Relaxed structures from a DFT study of SiH3CH3 adsorbed on Si-terminated Mo3Si(110)

They can include metastable forms and reference structures, such as a clean host or a free molecule. Learned potentials proposed many of the starting structures, and made any amorphous part.

A slab (CH6Mo48Si25), relaxed in rev-vdW-DF2 with the first 32 atoms held:
80
Lattice="11.9807 0 0 -3.9936 11.2955 0 0 0 25" pbc="T T F"
Si 5.99 0 6
Si 9.984 1.412 6
Si 1.997 2.824 6
Si 5.99 4.236 6
Si -1.997 5.648 6
Si 1.997 7.06 6
Si 5.99 8.472 6
Si -1.997 9.884 6
Mo 0.499 0.706 6.865
Mo 3.494 0.706 6.865
Mo -0.499 3.53 6.865
Mo 8.486 3.53 6.865
Mo 4.493 6.354 6.865
Mo 7.488 6.354 6.865
Mo 0.499 9.178 6.865
Mo 3.494 9.178 6.865
Mo 7.987 0.706 7.729
Mo 5.99 2.118 7.729
Mo 3.994 3.53 7.729
Mo 1.997 4.942 7.729
Mo 0 6.354 7.729
Mo -1.997 7.766 7.729
Mo 7.987 9.178 7.729
Mo 5.99 10.589 7.729
Mo 1.498 2.118 8.594
Mo 10.483 2.118 8.594
Mo 6.489 4.942 8.594
Mo 9.485 4.942 8.594
Mo 2.496 7.766 8.594
Mo 5.491 7.766 8.594
Mo -1.498 10.589 8.594
Mo 1.498 10.589 8.594
Si 0 0.013 9.437
Si 3.993 1.399 9.437
Si 7.994 2.831 9.442
Si -0.007 4.231 9.425
Si 4.012 5.656 9.441
Si 7.969 7.051 9.441
Si 0.008 8.477 9.426
Si 3.987 9.876 9.443
Mo 9.399 0.643 10.312
Mo 6.575 0.768 10.314
Mo 5.467 3.428 10.322
Mo 2.563 3.619 10.313
Mo 1.441 6.268 10.318
Mo -1.44 6.44 10.318
Mo -2.564 9.088 10.313
Mo 6.513 9.279 10.322
Mo 1.996 0.706 11.149
Mo 0.019 2.141 11.141
Mo -0.02 10.566 11.141
Mo 9.987 3.548 11.16
Mo 7.992 4.95 11.17
Mo 5.99 6.353 11.173
Mo 3.988 7.758 11.17
Mo 1.994 9.162 11.164
Mo 4.429 2.03 12.075
Mo 0.454 4.877 12.101
Mo 3.548 4.993 12.117
Mo 8.432 7.715 12.117
Mo -0.455 7.83 12.1
Mo 7.55 10.676 12.076
Mo 7.584 2.196 12.263
Mo 4.392 10.507 12.259
Si 5.964 0.058 12.635
Si 10.004 1.353 12.624
Si 2.047 2.889 12.685
Si 5.948 4.153 12.697
Si -1.954 5.72 12.693
Si 1.953 6.986 12.692
Si 6.032 8.551 12.697
Si -2.049 9.819 12.684
H 7.439 2.283 14.074
H 4.475 10.408 14.078
Si 7.968 0.701 14.44
H 6.729 0.375 15.232
H 10.279 1.192 15.422
C 9.252 1.049 15.786
H 8.947 1.958 16.328
H 9.251 0.208 16.496

A slab (CH6Mo48Si25), relaxed in rev-vdW-DF2 with the first 32 atoms held:
80
Lattice="11.9807 0 0 -3.9936 11.2955 0 0 0 25" pbc="T T F"
Si 5.99 0 6
Si 9.984 1.412 6
Si 1.997 2.824 6
Si 5.99 4.236 6
Si -1.997 5.648 6
Si 1.997 7.06 6
Si 5.99 8.472 6
Si -1.997 9.884 6
Mo 0.499 0.706 6.865
Mo 3.494 0.706 6.865
Mo -0.499 3.53 6.865
Mo 8.486 3.53 6.865
Mo 4.493 6.354 6.865
Mo 7.488 6.354 6.865
Mo 0.499 9.178 6.865
Mo 3.494 9.178 6.865
Mo 7.987 0.706 7.729
Mo 5.99 2.118 7.729
Mo 3.994 3.53 7.729
Mo 1.997 4.942 7.729
Mo 0 6.354 7.729
Mo -1.997 7.766 7.729
Mo 7.987 9.178 7.729
Mo 5.99 10.589 7.729
Mo 1.498 2.118 8.594
Mo 10.483 2.118 8.594
Mo 6.489 4.942 8.594
Mo 9.485 4.942 8.594
Mo 2.496 7.766 8.594
Mo 5.491 7.766 8.594
Mo -1.498 10.589 8.594
Mo 1.498 10.589 8.594
Si 0.018 0.009 9.441
Si 3.975 1.403 9.441
Si 7.995 2.829 9.426
Si -0.007 4.228 9.443
Si 3.993 5.66 9.437
Si 7.987 7.047 9.437
Si 0.006 8.479 9.442
Si 3.986 9.878 9.425
Mo 9.428 0.62 10.318
Mo 6.547 0.793 10.318
Mo 5.423 3.441 10.313
Mo 2.52 3.631 10.322
Mo 1.411 6.291 10.312
Mo -1.412 6.416 10.314
Mo -2.52 9.075 10.322
Mo 6.557 9.267 10.313
Mo 7.967 4.919 11.141
Mo 5.989 6.354 11.149
Mo 4.013 7.788 11.141
Mo 1.996 0.705 11.173
Mo -0.005 2.11 11.17
Mo 9.981 3.514 11.164
Mo 2 9.195 11.161
Mo 0.005 10.598 11.17
Mo 4.439 2.067 12.117
Mo 7.532 2.183 12.1
Mo 3.557 5.029 12.076
Mo 8.422 7.677 12.075
Mo 4.448 10.524 12.101
Mo 7.542 10.641 12.117
Mo 0.398 4.859 12.259
Mo -0.403 7.844 12.263
Si 9.957 5.705 12.634
Si 2.016 7.001 12.625
Si 6.033 0.073 12.693
Si 9.941 1.338 12.692
Si 2.038 2.904 12.697
Si 5.939 4.171 12.684
Si 6.04 8.536 12.685
Si -2.039 9.802 12.697
H 0.482 4.759 14.076
H -0.547 7.933 14.074
Si -0.02 6.349 14.44
H -1.258 6.02 15.234
H 2.271 6.925 15.425
C 1.259 6.7 15.789
H 0.903 7.557 16.381
H 1.316 5.824 16.454
